Relaxed structures from a DFT study of one Ni atom on free-standing monolayer 1T-HfS2 with one S vacancy in the upper face

They can include metastable forms and reference structures, such as a clean host or a free molecule. Learned potentials proposed many of the starting structures, and made any amorphous part.

A slab (Hf16NiS31), relaxed in r2SCAN+rVV10:
48
Lattice="14.5334 0 0 -7.2667 12.5863 0 0 0 17" pbc="T T F"
Ni 5.404 9.37 6.818
S 10.745 2.174 7.041
S 7.289 8.265 7.039
S 3.783 2.19 7.08
S 7.26 2.118 7.243
S 1.827 5.247 7.238
S 9.056 5.236 7.231
S -1.832 5.25 7.208
S 5.461 5.26 7.244
S -3.639 8.4 7.238
S -0.013 8.387 7.215
S 3.554 8.351 7.18
S -1.824 11.545 7.245
S 1.81 11.536 7.215
S 5.517 11.533 7.2
S 0.01 2.017 7.251
S -5.536 11.574 7.315
Hf 12.443 1.182 8.339
Hf 2.093 1.22 8.408
Hf 7.278 10.191 8.503
Hf -0.007 4.209 8.636
Hf 0.004 10.477 8.647
Hf 5.523 1.047 8.703
Hf 9.006 1.03 8.682
Hf 7.268 4.204 8.721
Hf 3.67 4.284 8.709
Hf 10.858 4.269 8.677
Hf -1.827 7.343 8.652
Hf 5.433 7.325 8.7
Hf 9.088 7.302 8.685
Hf 1.82 7.357 8.669
Hf -3.623 10.482 8.682
Hf 3.642 10.486 8.658
S 3.573 0.053 10.042
S 10.99 0.052 10.004
S 12.703 3.033 9.981
S 1.814 3.078 10.031
S 9.097 3.136 10.115
S 5.448 3.151 10.126
S -0.004 6.265 10.088
S 7.264 6.293 10.126
S -1.822 9.439 10.111
S 1.829 9.444 10.101
S 9.053 9.443 10.076
S 5.494 9.495 10.128
S 3.629 6.315 10.182
S 10.895 6.294 10.158
S 0.01 12.568 10.171

A slab (Hf16NiS31, net moment 2 μB), relaxed in r2SCAN+rVV10:
48
Lattice="14.5334 0 0 -7.2667 12.5863 0 0 0 17" pbc="T T F"
S -0.003 2.158 6.958
S -5.402 11.51 6.957
S 5.397 11.51 6.958
S 3.684 2.13 7.091
S 10.844 2.129 7.091
S -1.845 5.249 7.122
S 1.84 5.25 7.123
S 7.264 8.33 7.09
S -3.645 8.367 7.121
S -0.002 8.392 7.134
S 3.64 8.368 7.122
S -1.802 11.559 7.122
S 1.798 11.559 7.122
S 7.264 2.11 7.181
S 5.458 5.239 7.182
S 9.071 5.239 7.181
Hf 1.777 1.028 8.354
Hf 12.751 1.029 8.354
Hf 7.264 10.532 8.353
Hf -0.002 4.192 8.511
Hf -3.64 10.492 8.51
Hf 3.635 10.492 8.511
Hf 5.434 1.05 8.585
Hf 9.095 1.05 8.585
Hf 3.624 4.185 8.586
Hf 7.264 4.196 8.639
Hf 10.905 4.185 8.586
Hf -1.822 7.341 8.566
Hf 1.817 7.342 8.566
Hf 5.454 7.355 8.585
Hf 9.074 7.355 8.584
Hf -0.002 10.493 8.567
S 3.528 0.005 9.931
S 11 0.006 9.931
Ni 14.531 0.001 9.876
S 1.766 3.056 9.932
S 12.762 3.057 9.932
S 5.503 9.528 9.931
S 9.026 9.528 9.93
S 5.426 3.135 10.043
S 9.103 3.135 10.043
S -3.628 6.299 10.016
S -0.003 6.269 9.979
S 3.623 6.299 10.017
S 7.264 6.32 10.042
S -1.842 9.454 9.979
S 1.836 9.454 9.98
S -0.003 12.579 10.016

A slab (Hf16NiS31, net moment 2 μB), relaxed in r2SCAN+rVV10:
48
Lattice="14.5334 0 0 -7.2667 12.5863 0 0 0 17" pbc="T T F"
S 3.754 2.17 6.944
S 10.775 2.17 6.944
S 7.265 8.25 6.943
S -0.002 2.153 7.029
S -5.406 11.512 7.028
S 5.402 11.512 7.028
Ni -0.002 0.002 7.129
S 7.264 2.116 7.123
S 5.463 5.236 7.123
S 9.066 5.236 7.123
S -1.829 5.259 7.12
S 1.825 5.259 7.12
S -3.628 8.375 7.118
S -0.002 8.391 7.105
S 3.624 8.375 7.118
S -1.801 11.541 7.118
S 1.797 11.541 7.118
Hf 2.062 1.193 8.301
Hf 12.467 1.194 8.301
Hf 7.265 10.204 8.301
Hf -0.002 4.201 8.53
Hf -3.631 10.487 8.528
Hf 3.628 10.487 8.528
Hf 5.511 1.04 8.567
Hf 9.018 1.04 8.567
Hf 7.265 4.196 8.615
Hf 3.654 4.256 8.568
Hf 10.875 4.256 8.568
Hf -1.812 7.348 8.559
Hf 1.807 7.348 8.56
Hf 5.407 7.293 8.566
Hf 9.121 7.293 8.567
Hf -0.002 10.481 8.558
S 3.564 0.041 9.915
S 10.964 0.041 9.914
S 1.816 3.069 9.915
S 12.713 3.07 9.916
S 5.516 9.478 9.914
S 9.013 9.479 9.914
S 5.437 3.141 9.999
S 9.092 3.141 9.999
S -0.002 6.261 9.995
S 7.265 6.307 9.998
S -1.848 9.458 9.994
S 1.844 9.458 9.994
S 7.265 0.002 10.057
S 3.633 6.294 10.057
S 10.897 6.294 10.057

A slab (Hf16NiS31, net moment 2 μB), relaxed in r2SCAN+rVV10:
48
Lattice="14.5334 0 0 -7.2667 12.5863 0 0 0 17" pbc="T T F"
S 5.354 11.484 6.853
S 0.036 2.071 7.133
S 10.776 2.127 7.107
S 7.228 8.272 7.107
S -5.457 11.586 7.133
S 3.72 2.15 7.178
S -1.833 5.234 7.189
S 1.839 5.233 7.225
S 9.056 5.231 7.23
S -3.653 8.386 7.189
S -0.008 8.389 7.207
S 3.624 8.354 7.194
S -1.817 11.566 7.225
S 1.778 11.551 7.194
S 7.246 2.108 7.263
S 5.446 5.225 7.263
Hf 12.657 1.014 8.315
Hf 7.204 10.458 8.315
Hf 1.974 1.142 8.441
Hf 3.682 10.519 8.548
Hf -0.014 4.19 8.624
Hf 10.887 4.184 8.644
Hf -1.83 7.337 8.617
Hf 9.065 7.34 8.644
Hf 1.814 7.356 8.645
Hf -3.647 10.483 8.625
Hf 0.009 10.483 8.645
Hf 5.521 1.038 8.717
Hf 9.118 1.036 8.654
Hf 7.264 4.196 8.716
Hf 3.657 4.266 8.717
Hf 5.454 7.382 8.654
S 12.73 3.009 9.948
S 8.969 9.523 9.948
S 3.537 0.013 10.036
S 10.937 0.025 10.039
S 1.777 3.06 10.036
S 1.849 9.461 10.045
S 5.488 9.463 10.039
Ni 5.707 11.688 9.984
S 5.441 3.144 10.147
S 9.105 3.135 10.107
S -0.024 6.268 10.06
S 3.604 6.317 10.126
S 7.265 6.321 10.107
S 10.891 6.29 10.067
S -1.852 9.435 10.06
S 0.004 12.552 10.126
